Relaxed structures from a DFT study of the gas-phase reaction Al(CH3CH(CH3)O)(CH3)2 + Si(OH)(OSiH3)3 → Al(OSi(OSiH3)3)(CH3)2 + CH3CH(CH3)OH; second reactant: a molecular model of a lone silanol, surface modeled: silica

They can include metastable forms and fragments. Learned potentials proposed many of the starting structures.

The products' complex (1 Al, 5 C, 23 H, 5 O and 4 Si atoms, singlet), relaxed in ωB97X-D3(BJ):
38
pbc="F F F"
Al 1.347 -0.286 1.08
C 1.385 -0.62 3.008
H 0.405 -0.487 3.496
H 1.743 -1.636 3.25
H 2.08 0.081 3.504
C 2.915 -0.504 -0.078
H 2.649 -0.444 -1.149
H 3.669 0.282 0.103
H 3.42 -1.474 0.072
C -2.03 -1.135 1.363
H -1.601 -0.273 1.893
H -2.46 -0.777 0.413
H -2.847 -1.55 1.973
C -0.978 -2.204 1.112
H -0.525 -2.516 2.064
C -1.509 -3.415 0.363
H -0.708 -4.147 0.186
H -2.307 -3.902 0.946
H -1.934 -3.115 -0.609
O 0.141 -1.651 0.358
O 0.389 1.118 0.595
H -0.192 -1.275 -0.489
Si -0.255 1.464 -0.815
O 0.687 2.378 -1.776
Si 2.248 2.89 -1.821
H 2.813 2.962 -0.451
H 2.269 4.237 -2.443
H 3.055 1.958 -2.647
O -1.697 2.195 -0.658
Si -2.402 3.017 0.578
H -3.61 3.688 0.042
H -1.47 4.031 1.132
H -2.804 2.082 1.66
O -0.515 0.054 -1.661
Si -0.369 -0.186 -3.294
H -1.186 0.805 -4.035
H 1.051 -0.086 -3.706
H -0.868 -1.559 -3.559
